Relaxed structures from a DFT study of EtI adsorbed on W(110), with half a layer of O in threefold hollows (2×1)

They can include metastable forms and reference structures, such as a clean host or a free molecule. Learned potentials proposed many of the starting structures, and made any amorphous part.

A slab (C2H5IO8W64), relaxed in r2SCAN+rVV10 with the first 32 atoms held:
80
Lattice="10.9511 0 0 -3.6504 10.3248 0 0 0 29" pbc="T T F"
W 0.913 1.291 5
W 3.65 1.291 5
W 6.388 1.291 5
W 9.126 1.291 5
W 0 3.872 5
W 2.738 3.872 5
W 5.476 3.872 5
W 8.213 3.872 5
W -0.913 6.453 5
W 1.825 6.453 5
W 4.563 6.453 5
W 7.301 6.453 5
W -1.825 9.034 5
W 0.913 9.034 5
W 3.65 9.034 5
W 6.388 9.034 5
W 0 0 7.235
W 2.738 0 7.235
W 5.476 0 7.235
W 8.213 0 7.235
W -0.913 2.581 7.235
W 1.825 2.581 7.235
W 4.563 2.581 7.235
W 7.301 2.581 7.235
W -1.825 5.162 7.235
W 0.913 5.162 7.235
W 3.65 5.162 7.235
W 6.388 5.162 7.235
W -2.738 7.744 7.235
W 0 7.744 7.235
W 2.738 7.744 7.235
W 5.476 7.744 7.235
W 0.904 1.301 9.495
W 3.633 1.302 9.46
W 6.375 1.3 9.5
W 9.104 1.299 9.454
W -0.009 3.88 9.495
W 2.72 3.89 9.476
W 5.456 3.889 9.508
W 8.195 3.878 9.45
W -0.914 6.457 9.497
W 1.813 6.459 9.479
W 4.558 6.467 9.502
W 7.285 6.464 9.455
W -1.834 9.043 9.497
W 0.895 9.045 9.456
W 3.643 9.047 9.494
W 6.373 9.054 9.455
W 9.927 2.655 11.644
W 2.644 7.851 11.65
W 5.377 0.085 11.671
W 10.852 0.082 11.661
W 1.825 2.546 11.702
W 7.311 2.551 11.712
W 4.465 2.662 11.669
W 6.416 5.135 11.704
W 3.552 5.231 11.736
W 9.025 5.246 11.654
W 0.014 7.724 11.716
W 5.495 7.717 11.702
W 8.123 7.83 11.652
W -0.896 10.3 11.712
W 4.574 10.299 11.714
W 0.92 5.145 11.765
O 1.342 0.902 12.861
O 6.805 0.902 12.866
O 0.388 3.427 12.865
O 5.907 3.482 12.865
O -0.536 6.083 12.864
O 5.103 6.098 12.876
O 4.096 8.648 12.863
O -1.401 8.654 12.858
I 2.386 5.5 14.388
H 3.748 2.507 14.491
H 1.335 3.103 14.949
C 3.428 2.775 15.502
C 2.158 3.57 15.487
H 3.244 1.835 16.034
H 4.248 3.298 15.994
H 1.834 3.927 16.463

A slab (C2H5IO8W64), relaxed in r2SCAN+rVV10 with the first 32 atoms held:
80
Lattice="10.9511 0 0 -3.6504 10.3248 0 0 0 29" pbc="T T F"
W 0.913 1.291 5
W 3.65 1.291 5
W 6.388 1.291 5
W 9.126 1.291 5
W 0 3.872 5
W 2.738 3.872 5
W 5.476 3.872 5
W 8.213 3.872 5
W -0.913 6.453 5
W 1.825 6.453 5
W 4.563 6.453 5
W 7.301 6.453 5
W -1.825 9.034 5
W 0.913 9.034 5
W 3.65 9.034 5
W 6.388 9.034 5
W 0 0 7.235
W 2.738 0 7.235
W 5.476 0 7.235
W 8.213 0 7.235
W -0.913 2.581 7.235
W 1.825 2.581 7.235
W 4.563 2.581 7.235
W 7.301 2.581 7.235
W -1.825 5.162 7.235
W 0.913 5.162 7.235
W 3.65 5.162 7.235
W 6.388 5.162 7.235
W -2.738 7.744 7.235
W 0 7.744 7.235
W 2.738 7.744 7.235
W 5.476 7.744 7.235
W 0.899 1.3 9.5
W 3.629 1.299 9.454
W 6.38 1.301 9.495
W 9.109 1.302 9.46
W -0.02 3.889 9.508
W 2.72 3.878 9.45
W 5.466 3.88 9.495
W 8.196 3.891 9.476
W -0.917 6.467 9.502
W 1.81 6.464 9.455
W 4.562 6.457 9.497
W 7.288 6.459 9.479
W -1.833 9.047 9.494
W 3.642 9.043 9.497
W 6.371 9.045 9.456
W 0.897 9.054 9.455
W 4.452 2.656 11.645
W 8.119 7.852 11.65
W 5.376 0.082 11.662
W 10.853 0.085 11.671
W 7.3 2.546 11.702
W 1.836 2.551 11.712
W 9.941 2.662 11.669
W 0.941 5.135 11.704
W 3.55 5.246 11.654
W 9.029 5.231 11.736
W 0.019 7.717 11.702
W 5.49 7.725 11.716
W 2.648 7.83 11.652
W -0.902 10.299 11.714
W 4.58 10.3 11.711
W 6.395 5.145 11.765
O 1.329 0.902 12.866
O 6.818 0.902 12.861
O 5.864 3.427 12.866
O 0.432 3.482 12.865
O -0.372 6.098 12.876
O 4.939 6.083 12.863
O -1.379 8.648 12.863
O 4.074 8.654 12.858
I 7.86 5.508 14.384
H 9.164 2.485 14.456
H 6.781 3.132 14.982
C 8.882 2.764 15.476
C 7.627 3.584 15.495
H 9.727 3.274 15.938
H 8.697 1.831 16.019
H 7.341 3.951 16.478

A slab (C2H5IO8W64), relaxed in r2SCAN+rVV10 with the first 32 atoms held:
80
Lattice="10.9511 0 0 -3.6504 10.3248 0 0 0 29" pbc="T T F"
W 0.913 1.291 5
W 3.65 1.291 5
W 6.388 1.291 5
W 9.126 1.291 5
W 0 3.872 5
W 2.738 3.872 5
W 5.476 3.872 5
W 8.213 3.872 5
W -0.913 6.453 5
W 1.825 6.453 5
W 4.563 6.453 5
W 7.301 6.453 5
W -1.825 9.034 5
W 0.913 9.034 5
W 3.65 9.034 5
W 6.388 9.034 5
W 0 0 7.235
W 2.738 0 7.235
W 5.476 0 7.235
W 8.213 0 7.235
W -0.913 2.581 7.235
W 1.825 2.581 7.235
W 4.563 2.581 7.235
W 7.301 2.581 7.235
W -1.825 5.162 7.235
W 0.913 5.162 7.235
W 3.65 5.162 7.235
W 6.388 5.162 7.235
W -2.738 7.744 7.235
W 0 7.744 7.235
W 2.738 7.744 7.235
W 5.476 7.744 7.235
W 0.905 1.303 9.493
W 3.636 1.311 9.452
W 6.379 1.299 9.497
W 9.108 1.302 9.455
W -0.014 3.883 9.501
W 2.716 3.883 9.457
W 5.466 3.882 9.494
W 8.194 3.883 9.46
W -0.932 6.472 9.51
W 1.807 6.462 9.457
W 4.556 6.461 9.499
W 7.287 6.469 9.474
W -1.83 9.047 9.501
W 0.896 9.046 9.456
W 3.647 9.04 9.496
W 6.379 9.039 9.473
W 10.857 0.097 11.64
W 5.386 0.084 11.655
W 1.835 2.559 11.713
W 7.317 2.552 11.713
W 4.461 2.664 11.657
W 9.938 2.666 11.666
W 0.918 5.135 11.717
W 6.389 5.124 11.706
W 3.538 5.232 11.655
W 9.024 5.236 11.668
W 0.019 7.719 11.709
W 5.475 7.721 11.73
W 2.629 7.829 11.658
W -0.892 10.304 11.696
W 4.58 10.299 11.711
W 8.101 7.809 11.752
O 1.35 0.902 12.86
O 6.815 0.904 12.86
O 0.416 3.482 12.867
O 5.898 3.477 12.856
O 4.957 6.03 12.855
O -0.492 6.065 12.867
O -1.294 8.703 12.884
O 4.064 8.652 12.863
H 9.863 0.305 14.514
I 7.223 7.55 14.547
H -2.363 9.802 14.832
C 10.255 0.094 15.513
C -3.182 9.471 15.466
H -0.35 1.047 15.927
H 5.789 10.046 16.132
H -2.815 9.164 16.443

A slab (C2H5IO8W64), relaxed in r2SCAN+rVV10 with the first 32 atoms held:
80
Lattice="10.9511 0 0 -3.6504 10.3248 0 0 0 29" pbc="T T F"
W 0.913 1.291 5
W 3.65 1.291 5
W 6.388 1.291 5
W 9.126 1.291 5
W 0 3.872 5
W 2.738 3.872 5
W 5.476 3.872 5
W 8.213 3.872 5
W -0.913 6.453 5
W 1.825 6.453 5
W 4.563 6.453 5
W 7.301 6.453 5
W -1.825 9.034 5
W 0.913 9.034 5
W 3.65 9.034 5
W 6.388 9.034 5
W 0 0 7.235
W 2.738 0 7.235
W 5.476 0 7.235
W 8.213 0 7.235
W -0.913 2.581 7.235
W 1.825 2.581 7.235
W 4.563 2.581 7.235
W 7.301 2.581 7.235
W -1.825 5.162 7.235
W 0.913 5.162 7.235
W 3.65 5.162 7.235
W 6.388 5.162 7.235
W -2.738 7.744 7.235
W 0 7.744 7.235
W 2.738 7.744 7.235
W 5.476 7.744 7.235
W 0.897 1.302 9.5
W 3.628 1.3 9.454
W 6.379 1.3 9.493
W 9.107 1.302 9.461
W -0.02 3.89 9.51
W 2.719 3.88 9.455
W 5.468 3.879 9.498
W 8.199 3.888 9.477
W -0.916 6.466 9.5
W 1.81 6.464 9.456
W 4.562 6.458 9.498
W 7.29 6.457 9.475
W -1.833 9.047 9.492
W 3.642 9.042 9.497
W 6.37 9.045 9.456
W 0.898 9.054 9.452
W 4.449 2.65 11.648
W 8.122 7.844 11.638
W 5.374 0.082 11.657
W 10.85 0.086 11.668
W 7.301 2.542 11.709
W 1.83 2.553 11.715
W 9.938 2.658 11.674
W 0.934 5.138 11.708
W 6.393 5.141 11.745
W 3.545 5.249 11.658
W 9.019 5.233 11.746
W 0.02 7.722 11.696
W 5.493 7.719 11.717
W 2.65 7.827 11.655
W -0.903 10.303 11.711
W 4.579 10.296 11.713
O 1.33 0.901 12.867
O 6.81 0.893 12.856
O 5.857 3.434 12.852
O 0.423 3.485 12.869
O -0.378 6.117 12.882
O 4.969 6.073 12.868
O -1.387 8.648 12.856
O 4.076 8.648 12.86
I 8.044 5.024 14.495
H 7.668 7.66 14.512
H -0.822 7.418 15.081
C 8.022 7.054 15.348
C -1.576 7.454 15.866
H 7.248 6.982 16.11
H -1.639 8.486 16.224
H -1.258 6.823 16.697

A slab (C2H5IO8W64), relaxed in rev-vdW-DF2 with the first 32 atoms held:
80
Lattice="10.9873 0 0 -3.6624 10.3589 0 0 0 29.0957" pbc="T T F"
W 0.916 1.295 5.017
W 3.662 1.295 5.017
W 6.409 1.295 5.017
W 9.156 1.295 5.017
W 0 3.885 5.017
W 2.747 3.885 5.017
W 5.494 3.885 5.017
W 8.24 3.885 5.017
W -0.916 6.474 5.017
W 1.831 6.474 5.017
W 4.578 6.474 5.017
W 7.325 6.474 5.017
W -1.831 9.064 5.017
W 0.916 9.064 5.017
W 3.662 9.064 5.017
W 6.409 9.064 5.017
W 0 0 7.259
W 2.747 0 7.259
W 5.494 0 7.259
W 8.24 0 7.259
W -0.916 2.59 7.259
W 1.831 2.59 7.259
W 4.578 2.59 7.259
W 7.325 2.59 7.259
W -1.831 5.179 7.259
W 0.916 5.179 7.259
W 3.662 5.179 7.259
W 6.409 5.179 7.259
W -2.747 7.77 7.259
W 0 7.77 7.259
W 2.747 7.77 7.259
W 5.494 7.77 7.259
W 0.901 1.305 9.529
W 3.64 1.306 9.482
W 6.4 1.305 9.524
W 9.138 1.308 9.489
W -0.021 3.902 9.537
W 2.727 3.892 9.479
W 5.484 3.893 9.525
W 8.222 3.904 9.503
W -0.922 6.488 9.531
W 1.814 6.487 9.484
W 4.576 6.478 9.527
W 7.312 6.482 9.508
W -1.839 9.077 9.523
W 0.899 9.086 9.482
W 3.653 9.073 9.526
W 6.391 9.077 9.486
W 5.389 0.089 11.698
W 10.883 0.092 11.709
W 1.835 2.564 11.744
W 7.318 2.56 11.734
W 4.461 2.67 11.683
W 9.968 2.676 11.706
W 0.938 5.156 11.736
W 3.555 5.269 11.691
W 0.013 7.747 11.734
W 5.503 7.754 11.748
W 2.651 7.863 11.689
W 8.143 7.884 11.687
W -0.911 10.337 11.745
W 4.588 10.338 11.744
W 6.408 5.165 11.795
W 9.055 5.254 11.77
O 1.337 0.909 12.911
O 6.841 0.909 12.905
O 5.883 3.445 12.909
O 0.435 3.498 12.909
O -0.376 6.122 12.919
O 4.954 6.106 12.908
O -1.381 8.682 12.908
O 4.09 8.686 12.902
I 7.88 5.554 14.424
H 9.177 2.517 14.524
H 6.776 3.174 15.047
C 8.885 2.798 15.55
C 7.632 3.627 15.562
H 9.736 3.305 16.024
H 8.692 1.856 16.093
H 7.344 4.01 16.548

A slab (C2H5IO8W64), relaxed in vdW-DF2 with the first 32 atoms held:
80
Lattice="11.2424 0 0 -3.7475 10.5994 0 0 0 29.7714" pbc="T T F"
W 0.937 1.325 5.133
W 3.747 1.325 5.133
W 6.558 1.325 5.133
W 9.369 1.325 5.133
W 0 3.975 5.133
W 2.811 3.975 5.133
W 5.622 3.975 5.133
W 8.431 3.975 5.133
W -0.937 6.625 5.133
W 1.873 6.625 5.133
W 4.684 6.625 5.133
W 7.495 6.625 5.133
W -1.874 9.274 5.133
W 0.937 9.274 5.133
W 3.747 9.274 5.133
W 6.558 9.274 5.133
W 0 0 7.428
W 2.811 0 7.428
W 5.622 0 7.428
W 8.431 0 7.428
W -0.937 2.65 7.428
W 1.873 2.65 7.428
W 4.684 2.65 7.428
W 7.495 2.65 7.428
W -1.874 5.299 7.428
W 0.937 5.299 7.428
W 3.747 5.299 7.428
W 6.558 5.299 7.428
W -2.811 7.95 7.428
W 0 7.95 7.428
W 2.811 7.95 7.428
W 5.622 7.95 7.428
W 3.727 1.339 9.711
W 9.35 1.337 9.71
W 2.791 3.987 9.71
W 5.614 3.984 9.75
W 8.416 3.99 9.714
W 1.855 6.638 9.71
W 7.48 6.637 9.712
W 0.919 9.292 9.708
W 6.539 9.287 9.71
W 0.926 1.335 9.755
W 6.551 1.335 9.752
W -0.012 3.988 9.758
W -0.946 6.633 9.759
W 4.678 6.634 9.752
W -1.881 9.286 9.753
W 3.739 9.284 9.754
W 5.505 0.093 11.974
W 11.126 0.091 11.978
W 1.899 2.618 12.028
W 7.519 2.615 12.015
W 4.561 2.735 11.972
W 10.189 2.735 11.974
W 0.967 5.268 12.022
W 6.572 5.268 12.009
W 3.623 5.393 11.972
W 9.237 5.376 12.009
W 0.032 7.922 12.021
W 5.651 7.918 12.026
W 2.7 8.042 11.971
W 8.318 8.045 11.968
W -0.908 10.571 12.027
W 4.714 10.568 12.027
O 1.373 0.921 13.185
O 7 0.923 13.185
O 0.437 3.572 13.185
O 6.061 3.568 13.176
O -0.451 6.246 13.187
O 5.132 6.214 13.187
O -1.431 8.872 13.179
O 4.189 8.87 13.184
H 5.967 4.86 15.431
H 6.925 2.514 15.525
I 8.629 5.372 15.486
C 6.657 4.56 16.213
C 6.708 3.058 16.443
H 5.722 2.733 16.797
H 6.489 5.137 17.118
H 7.445 2.788 17.201
